Relaxed structures from a DFT study of these cases:
- the reaction Si* + F* + HBr(g) → SiBr* + HF(g) at a top Si atom (originally bonded to 3 O and 1 F) on amorphous SiO2 with 4.1 F per nm²
- a top Si atom (originally bonded to 3 O and 1 F) carrying 1 Br (the surface has 1 F fewer) on amorphous SiO2 with 4.1 F per nm²

They can include metastable forms and reference structures, such as a clean host or a free molecule. Learned potentials proposed many of the starting structures, and made any amorphous part.

A slab (BrF5H6O54Si29), relaxed in r2SCAN+rVV10 with the first 43 atoms held:
95
Lattice="12.0481 0 0 -0.1842 12.0409 0 0 0 30" pbc="T T F"
H 6.495 8.504 6
H 1.397 2.37 6.221
H 5.891 4.253 6.189
H 11.44 11.547 6.235
O 0.269 11.591 6.618
O 0.771 2.226 6.933
O 8.161 3.645 7.092
H 10.633 4.226 7.212
Si 6.606 3.958 7.436
Si 6.571 8.685 7.449
Si 0.771 0.764 7.654
O 7.192 10.182 7.744
H 2.94 4.14 7.884
Si 9.444 3.98 8.027
O 5.941 2.668 8.148
O 7.549 7.546 8.092
O 5.076 8.57 8.086
O 2.237 0.405 8.21
O 6.488 5.182 8.481
O 9.145 0.083 8.704
O 11.695 0.874 8.784
O 9.067 5.368 8.81
O 3.884 10.753 8.875
O 9.703 2.679 8.951
Si 7.654 6.183 8.968
Si 7.948 10.878 9.001
Si 3.326 0.06 9.346
Si 10.2 1.178 9.301
Si 2.994 4.342 9.335
Si 4.285 9.267 9.312
Si 5.335 2.545 9.649
O 8.806 9.659 9.647
O 4.435 1.199 9.654
O 2.707 5.875 9.705
O 2.968 8.441 9.835
O 4.384 3.811 9.963
O 1.833 3.47 10.075
O 6.863 11.426 10.101
O 7.36 6.45 10.524
O 5.329 9.28 10.562
Si 2.962 7.071 10.73
O 2.308 11.819 10.685
O 6.532 2.605 10.753
O 10.303 1.105 10.918
Si 9.239 9.623 11.224
O 11.588 3.343 11.379
O 4.44 6.92 11.378
Si 1.153 3.301 11.525
O 8.936 3.236 11.633
O 9.224 8.066 11.609
O 10.68 10.266 11.569
Si 7.018 11.508 11.711
Si 10.34 2.447 11.847
O 1.75 7.088 11.802
Si 7.988 7.059 11.886
Si 5.261 8.245 11.854
Si 7.55 2.475 11.97
O 7.844 0.887 12.119
O 1.638 1.893 12.138
O 8.092 10.368 12.108
Si 2.115 0.348 12.161
O 1.553 4.545 12.481
O 6.698 7.846 12.484
O 5.612 11.348 12.48
O 11.464 6.135 12.728
O 0.691 11.512 12.729
Si 1.04 6.044 12.827
O 8.705 5.995 12.871
O 4.34 8.858 13.022
Si 11.346 10.738 12.983
O 3.431 0.29 13.109
O 10.46 2.078 13.408
O 7.019 2.941 13.423
Si 10.129 6.093 13.658
Si 4.675 11.867 13.712
O 10.251 11.585 13.826
O 11.645 9.412 13.86
O 1.524 6.403 14.32
O 5.678 0.975 14.492
Si 9.965 0.952 14.455
F 10.203 4.786 14.531
O 10.133 7.38 14.631
Si 4.168 9.121 14.601
Si 6.991 1.897 14.676
O 8.38 1.055 14.781
O 4.394 10.7 14.798
Si 11.083 8.586 15.129
O 2.711 8.653 15.086
F 5.257 8.327 15.408
Si 1.742 7.439 15.54
F 10.731 1.18 15.805
F 6.821 2.717 15.997
O 0.304 8.045 15.961
F 10.226 9.505 16.064
Br 2.6 6.386 17.237

A slab (BrF5H6O54Si29), relaxed in r2SCAN+rVV10 with the first 43 atoms held:
95
Lattice="12.0481 0 0 -0.1842 12.0409 0 0 0 30" pbc="T T F"
H 6.495 8.504 6
H 1.397 2.37 6.221
H 5.891 4.253 6.189
H 11.44 11.547 6.235
O 0.269 11.591 6.618
O 0.771 2.226 6.933
O 8.161 3.645 7.092
H 10.633 4.226 7.212
Si 6.606 3.958 7.436
Si 6.571 8.685 7.449
Si 0.771 0.764 7.654
O 7.192 10.182 7.744
H 2.94 4.14 7.884
Si 9.444 3.98 8.027
O 5.941 2.668 8.148
O 7.549 7.546 8.092
O 5.076 8.57 8.086
O 2.237 0.405 8.21
O 6.488 5.182 8.481
O 9.145 0.083 8.704
O 11.695 0.874 8.784
O 9.067 5.368 8.81
O 3.884 10.753 8.875
O 9.703 2.679 8.951
Si 7.654 6.183 8.968
Si 7.948 10.878 9.001
Si 3.326 0.06 9.346
Si 10.2 1.178 9.301
Si 2.994 4.342 9.335
Si 4.285 9.267 9.312
Si 5.335 2.545 9.649
O 8.806 9.659 9.647
O 4.435 1.199 9.654
O 2.707 5.875 9.705
O 2.968 8.441 9.835
O 4.384 3.811 9.963
O 1.833 3.47 10.075
O 6.863 11.426 10.101
O 7.36 6.45 10.524
O 5.329 9.28 10.562
Si 2.962 7.071 10.73
O 2.308 11.819 10.685
O 6.532 2.605 10.753
O 10.31 1.103 10.915
Si 9.219 9.585 11.229
O 11.585 3.352 11.409
O 4.452 6.925 11.359
Si 1.151 3.283 11.53
O 10.663 10.237 11.539
O 8.945 3.225 11.648
O 9.185 8.028 11.658
Si 7.015 11.497 11.709
Si 10.347 2.432 11.862
O 1.838 7.083 11.861
Si 7.895 7.079 11.91
Si 5.205 8.276 11.86
Si 7.556 2.468 11.969
O 7.839 0.878 12.11
O 1.589 1.847 12.133
O 8.089 10.362 12.109
Si 2.092 0.303 12.171
O 1.561 4.514 12.507
O 6.649 7.945 12.476
O 5.603 11.339 12.472
O 0.708 11.4 12.741
Si 1.36 6.035 13.002
O 8.325 5.995 13.018
O 4.252 8.863 13.023
Si 11.356 10.606 12.972
O 3.415 0.271 13.117
O 11.886 6.503 13.312
O 10.471 1.992 13.405
O 7.057 2.921 13.44
O 11.585 9.185 13.712
Si 4.672 11.863 13.706
O 10.311 11.468 13.871
Si 11.431 7.703 14.326
Si 9.986 0.852 14.444
O 2.237 6.247 14.351
O 5.679 0.976 14.475
Si 8.948 6.059 14.505
Si 4.215 9.123 14.618
O 8.391 0.957 14.748
Si 7.026 1.847 14.669
F 9.744 4.723 14.737
O 9.904 7.345 14.726
O 4.426 10.704 14.806
F 5.388 8.341 15.312
O 2.82 8.647 15.259
F 7.795 6.124 15.558
Si 1.98 7.295 15.573
O 0.394 7.645 15.601
F 10.722 1.105 15.806
F 6.894 2.649 16.005
Br 2.604 6.432 17.461
